Relaxed structures from a DFT study of an adatom of Cl on free-standing monolayer 1T-SnSe2

They can include metastable forms and reference structures, such as a clean host or a free molecule. Learned potentials proposed many of the starting structures, and made any amorphous part.

A slab (ClSe72Sn36, net moment 1 μB), relaxed in r2SCAN+rVV10:
109
Lattice="22.8928 0 0 -11.4464 19.8258 0 0 0 19" pbc="T T F"
Se 1.939 1.119 6.907
Se 5.728 1.088 6.943
Se 13.331 1.094 6.947
Se 17.085 1.155 6.897
Se 3.807 4.416 6.943
Se 7.631 4.406 6.946
Se 11.427 4.411 6.944
Se 15.247 4.434 6.94
Se 9.533 7.691 6.947
Se 11.463 10.988 6.944
Se 9.543 14.217 6.903
Se 9.53 1.098 6.952
Se 20.971 1.083 6.989
Se 0.004 4.417 6.952
Se 19.06 4.421 6.957
Se -1.909 7.716 6.965
Se 1.908 7.71 6.962
Se 5.717 7.704 6.955
Se 13.348 7.707 6.95
Se 17.17 7.708 6.96
Se -3.804 11.021 6.967
Se -0.001 11.026 6.971
Se 3.826 11.028 6.97
Se 7.614 10.997 6.952
Se 15.26 11.016 6.962
Se -5.72 14.314 6.966
Se -1.899 14.311 6.97
Se 1.92 14.324 6.98
Se 5.742 14.327 6.983
Se 13.358 14.296 6.961
Se -7.62 17.62 6.954
Se -3.816 17.622 6.96
Se 0.017 17.624 6.967
Se 3.834 17.633 6.981
Se 11.423 17.619 6.992
Se 7.726 17.676 7.079
Sn 11.426 0.001 8.537
Sn 15.206 0.009 8.535
Sn 0.095 0.055 8.474
Sn 18.905 0.151 8.477
Sn -1.908 3.33 8.537
Sn 1.915 3.326 8.521
Sn 5.722 3.303 8.523
Sn 9.528 3.302 8.529
Sn 13.332 3.315 8.524
Sn 17.131 3.366 8.523
Sn -3.818 6.625 8.539
Sn 0 6.621 8.538
Sn 3.813 6.609 8.534
Sn 7.625 6.6 8.531
Sn 11.439 6.604 8.529
Sn 15.249 6.624 8.533
Sn -5.72 9.915 8.542
Sn -1.905 9.92 8.547
Sn 1.909 9.918 8.547
Sn 5.715 9.894 8.541
Sn 9.537 9.888 8.528
Sn 13.361 9.894 8.535
Sn -7.618 13.207 8.542
Sn -3.808 13.216 8.548
Sn 7.611 13.163 8.54
Sn 11.48 13.153 8.528
Sn 9.583 16.296 8.482
Sn -9.517 16.509 8.54
Sn -5.713 16.515 8.539
Sn -1.903 16.52 8.545
Sn -7.608 19.821 8.521
Sn -3.816 19.823 8.532
Sn 0.004 13.219 8.554
Sn 3.818 13.22 8.557
Sn 1.911 16.522 8.555
Sn 5.733 16.527 8.59
Se 9.513 18.711 10.009
Se 0.012 2.189 10.102
Se 3.798 2.193 10.093
Se 7.628 2.195 10.107
Se 11.43 2.202 10.109
Se 15.258 2.212 10.095
Se 19.034 2.236 10.116
Se -1.912 5.522 10.12
Se 1.904 5.504 10.112
Se 5.716 5.507 10.108
Se 9.532 5.502 10.106
Se 13.344 5.517 10.108
Se 17.159 5.527 10.117
Se -3.809 8.81 10.124
Se -0.005 8.81 10.124
Se 3.818 8.798 10.122
Se 7.622 8.796 10.113
Se 11.451 8.796 10.11
Se 15.255 8.806 10.121
Se -5.72 12.122 10.125
Se -1.904 12.118 10.129
Se 1.912 12.126 10.132
Se 5.721 12.098 10.129
Se 9.545 12.107 10.1
Se 13.367 12.095 10.121
Se -7.62 15.409 10.123
Se -3.819 15.417 10.124
Se 0.011 15.419 10.13
Se 3.817 15.422 10.147
Se 7.676 15.369 10.126
Se 11.453 15.366 10.121
Se -9.546 18.743 10.103
Se -5.728 18.723 10.112
Se -1.918 18.733 10.119
Se 1.892 18.732 10.125
Se 5.703 18.79 10.122
Cl 9.982 18.986 12.103

A slab (ClSe72Sn36, charge +1), relaxed in HSE06:
109
Lattice="22.9362 0 0 -11.4681 19.8634 0 0 0 19" pbc="T T F"
Se 1.968 1.141 6.894
Se 5.75 1.109 6.928
Se 9.556 1.107 6.93
Se 13.362 1.109 6.924
Se 17.143 1.143 6.888
Se 0 4.417 6.949
Se 3.834 4.432 6.929
Se 7.649 4.42 6.93
Se 11.463 4.42 6.928
Se 15.279 4.434 6.925
Se 19.115 4.417 6.948
Se -1.91 7.728 6.948
Se 1.912 7.731 6.945
Se 5.735 7.725 6.937
Se 9.556 7.72 6.933
Se 13.378 7.726 6.935
Se 17.203 7.731 6.943
Se -3.822 11.04 6.948
Se 0.001 11.04 6.948
Se 3.824 11.04 6.947
Se 7.638 11.014 6.933
Se 11.477 11.014 6.933
Se 15.291 11.04 6.947
Se -1.911 14.348 6.946
Se 9.558 14.256 6.884
Se 1.918 14.35 6.95
Se -3.825 17.657 6.941
Se 0.003 17.657 6.939
Se 21.025 1.079 7.021
Se -5.739 14.35 6.951
Se 5.742 14.354 6.956
Se 13.374 14.352 6.956
Se -7.656 17.659 6.953
Se 3.836 17.659 6.951
Se 7.693 17.683 7.041
Se 11.427 17.679 7.037
Sn 3.872 0.008 8.499
Sn 7.658 0.003 8.499
Sn 11.455 0.003 8.497
Sn 15.24 0.008 8.494
Sn 0.154 0.105 8.475
Sn 18.955 0.112 8.469
Sn -1.911 3.342 8.524
Sn 5.749 3.321 8.493
Sn 9.557 3.314 8.497
Sn 13.364 3.322 8.49
Sn 1.94 3.359 8.498
Sn 17.172 3.362 8.493
Sn -3.824 6.64 8.509
Sn 0.003 6.639 8.51
Sn 3.83 6.635 8.504
Sn 7.647 6.62 8.502
Sn 11.466 6.62 8.5
Sn 15.284 6.636 8.502
Sn -5.731 9.937 8.51
Sn -1.911 9.941 8.513
Sn 1.909 9.937 8.511
Sn 5.726 9.918 8.508
Sn 9.557 9.911 8.499
Sn 13.388 9.918 8.507
Sn -7.635 13.237 8.516
Sn -3.818 13.244 8.513
Sn -0.003 13.244 8.512
Sn 3.814 13.238 8.515
Sn 7.62 13.188 8.501
Sn 11.496 13.187 8.501
Sn 9.56 16.338 8.453
Sn -9.539 16.545 8.534
Sn 5.719 16.546 8.533
Sn -5.724 16.552 8.511
Sn -1.911 16.553 8.505
Sn 1.903 16.552 8.509
Se 15.287 2.215 10.047
Se 9.556 18.769 9.979
Se 0.027 2.232 10.075
Se 3.827 2.214 10.052
Se 7.646 2.209 10.06
Se 11.468 2.209 10.058
Se 19.085 2.233 10.073
Se -1.912 5.529 10.081
Se 1.917 5.533 10.074
Se 5.735 5.518 10.064
Se 9.557 5.517 10.062
Se 13.379 5.518 10.061
Se 17.196 5.533 10.071
Se -3.821 8.834 10.076
Se -0.001 8.835 10.077
Se 3.821 8.83 10.075
Se 7.646 8.826 10.067
Se 11.469 8.826 10.066
Se 15.294 8.83 10.074
Se -5.73 12.142 10.079
Se -1.91 12.143 10.078
Se 1.909 12.143 10.078
Se 5.727 12.128 10.078
Se 9.557 12.132 10.054
Se 13.388 12.127 10.078
Se 7.656 15.417 10.072
Se 11.461 15.416 10.074
Se -7.642 15.45 10.086
Se -3.82 15.453 10.075
Se 0 15.453 10.074
Se 3.821 15.452 10.085
Se -9.536 18.783 10.075
Se -5.723 18.763 10.071
Se -1.911 18.762 10.067
Se 1.901 18.764 10.068
Se 5.714 18.786 10.07
Cl 9.586 18.9 12.116

A slab (ClSe72Sn36, charge +1), relaxed in HSE06:
109
Lattice="22.9362 0 0 -11.4681 19.8634 0 0 0 19" pbc="T T F"
Se 20.924 1.163 6.96
Se 9.54 1.103 7.145
Se 13.357 1.107 7.096
Se 17.161 1.107 7.052
Se 0.027 4.41 7.109
Se 11.449 4.419 7.117
Se 15.265 4.429 7.077
Se 19.09 4.45 7.052
Se -1.906 7.731 7.101
Se 1.925 7.717 7.133
Se 5.731 7.716 7.147
Se 9.548 7.728 7.133
Se 13.366 7.737 7.115
Se 17.188 7.744 7.095
Se -3.822 11.047 7.128
Se 0.007 11.036 7.124
Se 3.83 11.031 7.133
Se 7.65 11.04 7.144
Se 15.284 11.05 7.14
Se 1.915 14.341 7.124
Se 5.747 14.34 7.13
Se 7.662 17.64 7.107
Se -0.008 17.652 7.129
Se 3.821 17.65 7.101
Se 5.707 1.095 7.234
Se 3.826 4.385 7.186
Se 7.631 4.409 7.158
Se 11.464 11.046 7.15
Se -5.735 14.373 7.2
Se -1.917 14.35 7.152
Se 9.581 14.355 7.175
Se 13.375 14.366 7.216
Se -3.845 17.646 7.202
Se 1.956 1.017 7.31
Se 11.559 17.662 7.292
Se -7.677 17.681 7.427
Sn 22.701 0.137 8.5
Sn 15.267 0.003 8.649
Sn 19.037 0.005 8.612
Sn 17.174 3.328 8.617
Sn 20.982 3.379 8.611
Sn -3.837 6.644 8.648
Sn 11.48 -0.001 8.686
Sn 1.904 3.337 8.746
Sn 9.563 3.319 8.707
Sn 13.369 3.317 8.662
Sn -0.004 6.637 8.674
Sn 3.823 6.63 8.718
Sn 7.648 6.628 8.709
Sn 11.464 6.624 8.687
Sn 15.281 6.628 8.661
Sn -5.728 9.925 8.684
Sn -1.907 9.934 8.679
Sn 1.913 9.935 8.693
Sn 5.733 9.932 8.704
Sn 9.551 9.924 8.705
Sn 13.376 9.923 8.701
Sn -7.617 13.2 8.742
Sn -3.808 13.229 8.722
Sn 0.007 13.239 8.696
Sn 3.821 13.24 8.692
Sn 7.638 13.238 8.713
Sn -1.891 16.548 8.723
Sn 1.913 16.549 8.679
Sn 5.72 16.549 8.673
Sn 9.531 16.545 8.735
Sn -3.77 19.86 8.749
Sn 5.756 3.333 8.765
Sn 11.458 13.209 8.752
Sn -5.685 16.526 8.838
Sn 3.934 0.064 8.918
Sn 13.375 16.422 8.886
Se -0.079 2.196 10.198
Se 11.481 2.209 10.247
Se 15.296 2.212 10.203
Se 19.101 2.215 10.156
Se -1.929 5.52 10.217
Se 13.384 5.516 10.232
Se 17.201 5.513 10.203
Se -3.817 8.814 10.238
Se -0.004 8.825 10.247
Se 15.295 8.818 10.244
Se 3.826 15.455 10.247
Se 1.931 18.763 10.238
Se 5.73 18.774 10.217
Se 9.54 18.829 10.196
Se 7.668 2.218 10.301
Se 1.885 5.532 10.28
Se 5.733 5.538 10.296
Se 9.562 5.525 10.264
Se 3.817 8.834 10.269
Se 7.641 8.832 10.271
Se 11.466 8.823 10.261
Se -5.708 12.096 10.286
Se -1.895 12.123 10.265
Se 1.915 12.137 10.259
Se 5.728 12.143 10.267
Se 9.54 12.13 10.289
Se 13.381 12.117 10.292
Se -3.769 15.419 10.33
Se 0.023 15.444 10.265
Se 7.624 15.466 10.274
Se -1.854 18.759 10.288
Se 3.81 2.268 10.383
Se -7.588 15.338 10.388
Se 11.413 15.429 10.365
Se -5.594 18.762 10.397
Se -8.926 18.388 10.813
Cl -10.439 19.317 12.04

A slab (ClSe72Sn36, net moment 1 μB), relaxed in HSE06:
109
Lattice="22.9362 0 0 -11.4681 19.8634 0 0 0 19" pbc="T T F"
Se 5.738 1.1 6.946
Se 9.556 1.099 6.936
Se 13.38 1.101 6.931
Se 17.203 1.099 6.935
Se 21.022 1.099 6.945
Se 0.007 4.418 6.92
Se 3.817 4.418 6.921
Se 7.647 4.415 6.921
Se 11.468 4.412 6.922
Se 15.292 4.412 6.922
Se 19.113 4.414 6.92
Se -1.912 7.729 6.913
Se 1.912 7.731 6.914
Se 5.735 7.729 6.913
Se 9.558 7.726 6.916
Se 13.38 7.724 6.916
Se 17.202 7.726 6.915
Se -3.821 11.042 6.921
Se 0.001 11.042 6.919
Se 3.823 11.042 6.92
Se 7.644 11.042 6.921
Se 11.467 11.037 6.921
Se 15.293 11.038 6.921
Se 13.38 14.327 6.908
Se -5.732 14.354 6.938
Se -1.911 14.352 6.933
Se 1.912 14.352 6.93
Se 5.734 14.352 6.934
Se 9.555 14.353 6.937
Se 0 17.658 6.938
Se 3.824 17.658 6.938
Se 1.912 1.082 7.005
Se -7.613 17.708 6.974
Se -3.826 17.657 6.956
Se 7.649 17.657 6.956
Se 11.435 17.708 6.973
Sn 13.379 16.458 8.444
Sn 7.657 0.003 8.516
Sn 11.471 0.002 8.499
Sn 15.289 0.002 8.498
Sn 19.103 0.003 8.514
Sn -1.913 3.321 8.485
Sn 1.912 3.328 8.503
Sn 5.737 3.321 8.486
Sn 9.559 3.312 8.489
Sn 13.38 3.311 8.487
Sn 17.201 3.312 8.488
Sn -3.821 6.623 8.477
Sn 0 6.627 8.474
Sn 3.823 6.627 8.475
Sn 7.645 6.624 8.478
Sn 11.468 6.621 8.48
Sn 15.291 6.62 8.48
Sn -5.727 9.926 8.481
Sn -1.909 9.934 8.478
Sn 1.912 9.935 8.479
Sn 5.733 9.934 8.479
Sn 9.55 9.926 8.481
Sn 13.38 9.927 8.481
Sn -7.624 13.226 8.498
Sn -3.818 13.243 8.493
Sn 0.001 13.244 8.489
Sn 3.822 13.244 8.489
Sn 7.641 13.243 8.493
Sn 11.448 13.225 8.497
Sn -5.731 16.553 8.527
Sn -1.908 16.555 8.506
Sn 1.912 16.555 8.498
Sn 5.732 16.555 8.506
Sn 9.554 16.552 8.526
Sn 3.867 0.034 8.551
Sn 22.893 0.032 8.551
Se -1.912 5.528 10.042
Se 1.912 5.536 10.048
Se 5.735 5.529 10.042
Se 9.557 5.523 10.043
Se 13.38 5.521 10.044
Se 17.203 5.523 10.043
Se -3.818 8.824 10.041
Se 0 8.831 10.039
Se 3.823 8.831 10.04
Se 7.641 8.825 10.042
Se 11.468 8.827 10.041
Se 15.292 8.827 10.041
Se -1.908 12.136 10.049
Se 1.911 12.137 10.048
Se 5.731 12.136 10.05
Se 13.38 12.134 10.042
Se 7.653 2.22 10.057
Se 11.471 2.213 10.053
Se 15.289 2.213 10.053
Se 19.107 2.219 10.056
Se -0.02 2.251 10.075
Se 3.843 2.251 10.076
Se -5.722 12.119 10.054
Se 9.546 12.12 10.054
Se -7.627 15.407 10.067
Se -3.816 15.442 10.07
Se 0.004 15.447 10.06
Se 3.819 15.447 10.06
Se 7.639 15.442 10.07
Se 11.45 15.407 10.067
Se -9.555 18.715 10.146
Se -5.713 18.765 10.099
Se -1.901 18.764 10.071
Se 1.912 18.762 10.061
Se 5.725 18.764 10.071
Se 9.536 18.764 10.098
Cl 1.911 0.14 12.092

A slab (ClSe72Sn36, net moment 1 μB), relaxed in HSE06:
109
Lattice="22.9362 0 0 -11.4681 19.8634 0 0 0 19" pbc="T T F"
Se 1.971 1.137 6.874
Se 5.755 1.098 6.905
Se 9.562 1.109 6.921
Se 13.363 1.1 6.926
Se 17.13 1.149 6.887
Se 0.008 4.414 6.927
Se 3.828 4.436 6.905
Se 7.663 4.425 6.917
Se 11.459 4.425 6.927
Se 15.286 4.439 6.924
Se 19.103 4.416 6.937
Se -1.91 7.724 6.923
Se 1.914 7.72 6.917
Se 5.741 7.728 6.92
Se 9.561 7.714 6.927
Se 13.379 7.726 6.931
Se 17.204 7.718 6.928
Se -3.812 11.042 6.921
Se -0.002 11.045 6.92
Se 3.837 11.048 6.929
Se 7.634 11.026 6.927
Se 11.486 11.022 6.926
Se 15.285 11.041 6.929
Se -5.734 14.348 6.925
Se -1.904 14.34 6.921
Se 9.56 14.269 6.894
Se 13.377 14.336 6.94
Se 1.924 14.354 6.937
Se -7.64 17.663 6.929
Se -3.825 17.661 6.919
Se 0.018 17.663 6.93
Se 21.022 1.046 7.017
Se 5.749 14.347 6.954
Se 3.829 17.669 6.953
Se 7.712 17.695 7.046
Se 11.422 17.68 7.016
Sn 3.878 0.004 8.477
Sn 7.661 0.002 8.481
Sn 11.455 0.003 8.494
Sn 15.236 0.008 8.502
Sn 0.166 0.092 8.462
Sn 18.937 0.116 8.464
Sn -1.909 3.328 8.514
Sn 5.749 3.32 8.474
Sn 9.558 3.314 8.491
Sn 13.365 3.323 8.495
Sn 1.942 3.355 8.476
Sn 17.172 3.364 8.494
Sn -3.82 6.635 8.492
Sn 0.004 6.633 8.483
Sn 3.832 6.634 8.48
Sn 7.648 6.622 8.491
Sn 11.468 6.622 8.499
Sn 15.285 6.637 8.497
Sn -5.727 9.936 8.489
Sn -1.907 9.939 8.484
Sn 1.913 9.936 8.484
Sn 5.73 9.921 8.493
Sn 9.559 9.916 8.496
Sn 13.39 9.921 8.498
Sn -7.632 13.238 8.494
Sn -3.814 13.243 8.485
Sn 0.002 13.243 8.489
Sn 3.82 13.241 8.503
Sn 7.626 13.195 8.504
Sn 11.498 13.193 8.498
Sn 9.572 16.352 8.474
Sn -9.538 16.546 8.516
Sn -5.72 16.551 8.485
Sn -1.907 16.552 8.485
Sn 1.908 16.552 8.504
Sn 5.728 16.551 8.54
Se 3.824 2.208 10.03
Se 7.654 2.204 10.047
Se 1.92 5.533 10.048
Se 5.734 5.528 10.046
Se -0.005 8.828 10.049
Se -5.717 18.761 10.049
Se 9.568 18.766 9.983
Se 0.049 2.22 10.062
Se 11.456 2.205 10.059
Se 15.294 2.213 10.052
Se 19.069 2.227 10.073
Se -1.906 5.538 10.063
Se 9.556 5.518 10.056
Se 13.38 5.533 10.062
Se 17.201 5.539 10.064
Se -3.808 8.83 10.053
Se 3.829 8.824 10.053
Se 7.636 8.82 10.059
Se 11.481 8.822 10.063
Se 15.291 8.829 10.063
Se -5.724 12.15 10.055
Se -1.908 12.141 10.05
Se 1.91 12.147 10.058
Se 5.727 12.126 10.07
Se 9.563 12.14 10.055
Se 13.397 12.128 10.067
Se -7.623 15.444 10.065
Se -3.825 15.445 10.05
Se 0.007 15.444 10.058
Se 3.811 15.443 10.083
Se 7.672 15.406 10.086
Se 11.467 15.403 10.079
Se -9.518 18.796 10.064
Se -1.912 18.768 10.055
Se 1.896 18.761 10.07
Se 5.708 18.807 10.082
Cl 9.699 18.798 12.126

A slab (ClSe72Sn36, charge -1), relaxed in r2SCAN+rVV10:
109
Lattice="22.8928 0 0 -11.4464 19.8258 0 0 0 19" pbc="T T F"
Se 9.545 1.101 6.437
Se 13.343 1.102 6.431
Se 17.159 1.11 6.444
Se 3.827 4.41 6.448
Se 7.634 4.406 6.438
Se 11.445 4.406 6.434
Se 15.258 4.409 6.437
Se 19.066 4.414 6.446
Se -1.905 7.71 6.432
Se 1.902 7.708 6.427
Se 5.727 7.717 6.424
Se 9.54 7.709 6.429
Se 13.354 7.711 6.434
Se 17.165 7.721 6.433
Se -3.815 11.019 6.442
Se -0.003 11.02 6.438
Se 3.811 11.017 6.427
Se 7.627 11.008 6.421
Se 11.449 11.012 6.436
Se 15.267 11.011 6.437
Se -5.723 14.327 6.444
Se -1.909 14.32 6.447
Se 1.902 14.32 6.436
Se 5.722 14.326 6.423
Se 9.542 14.307 6.443
Se -3.822 17.621 6.444
Se -0.004 17.621 6.44
Se 3.818 17.622 6.427
Se 5.734 1.107 6.455
Se 0.001 4.358 6.487
Se 13.356 14.307 6.453
Se -7.671 17.647 6.498
Se 7.674 17.648 6.482
Se 1.854 1.07 6.64
Se 21.041 1.072 6.633
Se 11.448 17.687 6.637
Sn 7.622 0.011 8.01
Sn 11.446 0.003 8.011
Sn 15.27 0.011 7.997
Sn 3.775 0.063 8.033
Sn 19.117 0.062 8.021
Sn 1.941 3.241 8.029
Sn 20.951 3.241 8.023
Sn 5.725 3.307 8.028
Sn 9.538 3.305 8.012
Sn 13.354 3.305 8.01
Sn 17.168 3.306 8.022
Sn 0 6.579 8.004
Sn 3.819 6.598 7.995
Sn 7.63 6.61 8.005
Sn 11.446 6.61 8.009
Sn 15.262 6.61 8.01
Sn 19.073 6.598 8.001
Sn -5.725 9.913 8.013
Sn -1.907 9.905 8.011
Sn 1.906 9.905 8.003
Sn 5.724 9.913 7.997
Sn 9.538 9.914 8.003
Sn 13.354 9.914 8.011
Sn -3.823 13.224 8.02
Sn 0 13.219 8.02
Sn 3.822 13.224 8.001
Sn 7.643 13.22 7.991
Sn 11.446 13.215 8.024
Sn 15.249 13.22 8.01
Sn -5.751 16.539 8.021
Sn -1.917 16.526 8.019
Sn 1.916 16.527 8.008
Sn 5.75 16.538 7.999
Sn 9.611 16.525 8.023
Sn 13.28 16.526 8.032
Se 7.649 2.213 9.597
Se 11.447 2.207 9.587
Se 15.245 2.21 9.589
Se -1.919 5.498 9.577
Se 1.92 5.501 9.577
Se 5.738 5.524 9.589
Se 9.542 5.513 9.584
Se 13.349 5.511 9.585
Se 17.155 5.519 9.591
Se -3.816 8.806 9.583
Se 0.002 8.801 9.58
Se 3.817 8.809 9.573
Se 7.631 8.813 9.577
Se 11.444 8.807 9.583
Se 15.258 8.81 9.588
Se -5.729 12.117 9.59
Se -1.91 12.113 9.591
Se 1.915 12.114 9.581
Se 5.728 12.118 9.57
Se 9.532 12.097 9.585
Se 13.354 12.097 9.595
Se -7.649 15.416 9.589
Se -3.825 15.427 9.595
Se 0.003 15.426 9.589
Se 3.828 15.426 9.576
Se 7.644 15.414 9.571
Se -5.727 18.743 9.59
Se -1.91 18.73 9.589
Se 1.915 18.729 9.58
Se 5.727 18.739 9.573
Se 3.869 2.238 9.663
Se 19.023 2.234 9.654
Se 11.442 15.357 9.659
Se -0.001 2.532 9.922
Se -9.262 18.565 9.925
Se 9.256 18.562 9.918
Sn -0.005 0.005 10.209
Cl 22.89 0.001 12.579

A slab (ClSe72Sn36, charge -1), relaxed in r2SCAN+rVV10:
109
Lattice="22.8928 0 0 -11.4464 19.8258 0 0 0 19" pbc="T T F"
Se 9.537 1.095 6.93
Se 13.355 1.094 6.92
Se 17.173 1.094 6.927
Se 20.998 1.051 6.948
Se 0.051 4.419 6.947
Se 7.607 4.391 6.945
Se 11.439 4.401 6.923
Se 15.271 4.4 6.92
Se 19.104 4.39 6.938
Se -1.9 7.71 6.923
Se 1.91 7.715 6.945
Se 5.719 7.71 6.929
Se 9.532 7.704 6.923
Se 13.354 7.709 6.915
Se 17.178 7.703 6.916
Se -3.809 11.017 6.913
Se 0.004 11.017 6.922
Se 3.815 11.017 6.925
Se 7.627 11.017 6.92
Se 11.448 11.023 6.92
Se 15.261 11.023 6.917
Se -5.718 14.324 6.924
Se -1.903 14.32 6.923
Se 1.91 14.319 6.922
Se 5.721 14.319 6.926
Se 9.535 14.323 6.928
Se 13.355 14.347 6.94
Se -3.809 17.621 6.947
Se 0.002 17.62 6.926
Se 3.815 17.619 6.926
Se 7.627 17.619 6.947
Se -7.593 17.657 6.949
Se 11.411 17.656 6.949
Se 1.909 1.101 7.043
Se 5.713 1.052 6.951
Se 3.77 4.419 6.95
Sn 7.625 0.003 8.526
Sn 11.444 -0.001 8.501
Sn 15.266 -0.001 8.5
Sn 19.086 0.003 8.523
Sn -1.877 3.287 8.508
Sn 5.695 3.287 8.513
Sn 9.53 3.294 8.511
Sn 13.355 3.3 8.492
Sn 17.181 3.294 8.506
Sn -3.8 6.604 8.503
Sn 0.002 6.6 8.52
Sn 3.817 6.6 8.524
Sn 7.619 6.604 8.51
Sn 11.444 6.606 8.493
Sn 15.267 6.606 8.489
Sn -5.718 9.914 8.486
Sn -1.905 9.91 8.493
Sn 1.909 9.909 8.507
Sn 5.723 9.91 8.5
Sn 9.537 9.914 8.493
Sn 13.356 9.916 8.489
Sn -7.626 13.23 8.504
Sn -3.816 13.22 8.494
Sn 0 13.216 8.496
Sn 3.818 13.216 8.498
Sn 7.634 13.22 8.5
Sn 11.444 13.23 8.507
Sn -5.729 16.526 8.522
Sn -1.909 16.523 8.509
Sn 1.909 16.522 8.499
Sn 5.727 16.522 8.51
Sn 9.547 16.525 8.524
Sn -9.537 16.555 8.51
Sn 1.909 3.312 8.602
Sn -7.623 19.821 8.602
Sn 11.441 19.821 8.601
Se 7.665 2.198 10.097
Se 11.458 2.205 10.073
Se 15.254 2.206 10.071
Se 19.046 2.198 10.092
Se -1.919 5.539 10.09
Se 1.908 5.543 10.129
Se 5.737 5.538 10.096
Se 9.545 5.509 10.075
Se 13.357 5.509 10.064
Se 17.168 5.51 10.069
Se -3.822 8.819 10.066
Se -0.006 8.821 10.081
Se 3.822 8.821 10.085
Se 7.64 8.819 10.073
Se 11.45 8.811 10.064
Se 15.263 8.81 10.06
Se -5.719 12.105 10.066
Se -1.908 12.114 10.069
Se 1.908 12.12 10.074
Se 5.725 12.115 10.074
Se 9.538 12.105 10.072
Se 13.356 12.11 10.07
Se -7.609 15.392 10.092
Se -3.809 15.408 10.083
Se 0.005 15.416 10.075
Se 3.812 15.417 10.076
Se 7.627 15.409 10.086
Se 11.428 15.393 10.093
Se -5.692 18.705 10.131
Se -1.895 18.723 10.086
Se 1.909 18.724 10.074
Se 5.713 18.724 10.085
Se 9.509 18.706 10.13
Se -0.065 2.241 10.15
Se 3.881 2.24 10.153
Se -9.538 18.648 10.151
Cl 1.908 1.102 12.087

A slab (ClSe72Sn36, charge -1), relaxed in HSE06:
109
Lattice="22.9362 0 0 -11.4681 19.8634 0 0 0 19" pbc="T T F"
Se 5.756 1.116 6.442
Se 9.567 1.108 6.434
Se 13.369 1.107 6.437
Se 17.179 1.115 6.447
Se 3.844 4.428 6.443
Se 7.655 4.42 6.447
Se 11.468 4.417 6.449
Se 15.281 4.419 6.448
Se 19.09 4.427 6.444
Se -1.91 7.72 6.425
Se 1.909 7.72 6.426
Se 5.743 7.732 6.436
Se 13.376 7.723 6.449
Se 17.192 7.731 6.434
Se -3.824 11.035 6.427
Se 0 11.036 6.426
Se 3.823 11.035 6.431
Se 7.643 11.024 6.438
Se 11.467 11.024 6.448
Se 15.292 11.023 6.434
Se -5.737 14.35 6.424
Se -1.911 14.345 6.425
Se 1.911 14.345 6.427
Se 5.736 14.35 6.43
Se 9.555 14.32 6.447
Se 13.379 14.32 6.444
Se -3.828 17.656 6.424
Se 0 17.657 6.429
Se 3.828 17.656 6.429
Se -0.001 4.364 6.483
Se 9.559 7.723 6.45
Se -7.689 17.681 6.483
Se 7.687 17.681 6.487
Se 1.89 1.092 6.604
Se 21.044 1.091 6.606
Se 11.466 17.68 6.606
Sn 7.639 0.011 7.984
Sn 11.468 0.002 7.994
Sn 15.296 0.011 7.989
Sn 3.789 0.068 8.001
Sn 19.146 0.068 8.006
Sn 1.954 3.248 8.002
Sn 20.981 3.248 8.002
Sn 5.74 3.314 8.01
Sn 9.558 3.311 8.008
Sn 13.378 3.311 8.009
Sn 17.195 3.314 8.013
Sn -0.001 6.588 7.983
Sn 3.829 6.61 7.986
Sn 7.646 6.622 8.009
Sn 11.468 6.621 8.017
Sn 15.289 6.622 8.008
Sn 19.106 6.61 7.985
Sn -1.911 9.922 7.983
Sn 1.909 9.922 7.985
Sn 5.736 9.93 7.996
Sn 9.556 9.93 8.01
Sn 13.379 9.93 8.008
Sn 17.199 9.93 7.992
Sn -3.831 13.248 7.983
Sn -0.001 13.242 7.988
Sn 3.83 13.248 7.987
Sn 7.657 13.242 7.989
Sn 11.468 13.234 8.012
Sn 15.278 13.242 7.984
Sn 9.632 16.547 8.005
Sn 13.303 16.547 8.002
Sn -5.763 16.569 7.982
Sn -1.921 16.556 7.983
Sn 1.92 16.556 7.986
Sn 5.762 16.569 7.988
Se -1.922 5.502 9.543
Se 1.921 5.502 9.542
Se -3.821 8.824 9.547
Se -0.001 8.815 9.543
Se 3.819 8.824 9.549
Se -5.737 12.143 9.546
Se -1.915 12.137 9.542
Se 1.913 12.137 9.545
Se -7.664 15.448 9.541
Se 7.663 15.448 9.547
Se -3.834 15.455 9.542
Se -0.001 15.452 9.544
Se 3.832 15.455 9.547
Se -5.742 18.776 9.541
Se -1.917 18.759 9.547
Se 1.915 18.759 9.55
Se 5.742 18.776 9.547
Se 3.882 2.241 9.625
Se 7.662 2.212 9.567
Se 11.467 2.205 9.567
Se 15.272 2.213 9.57
Se 19.054 2.242 9.627
Se 5.747 5.53 9.568
Se 9.56 5.519 9.573
Se 13.375 5.52 9.573
Se 17.188 5.531 9.569
Se 7.643 8.829 9.568
Se 11.468 8.824 9.574
Se 15.293 8.829 9.566
Se 5.735 12.142 9.551
Se 9.553 12.12 9.571
Se 13.384 12.121 9.568
Se 11.469 15.381 9.627
Se 0 2.52 9.882
Se -9.285 18.603 9.882
Se 9.285 18.603 9.885
Sn 0.001 0 10.211
Cl 0.003 0 12.576
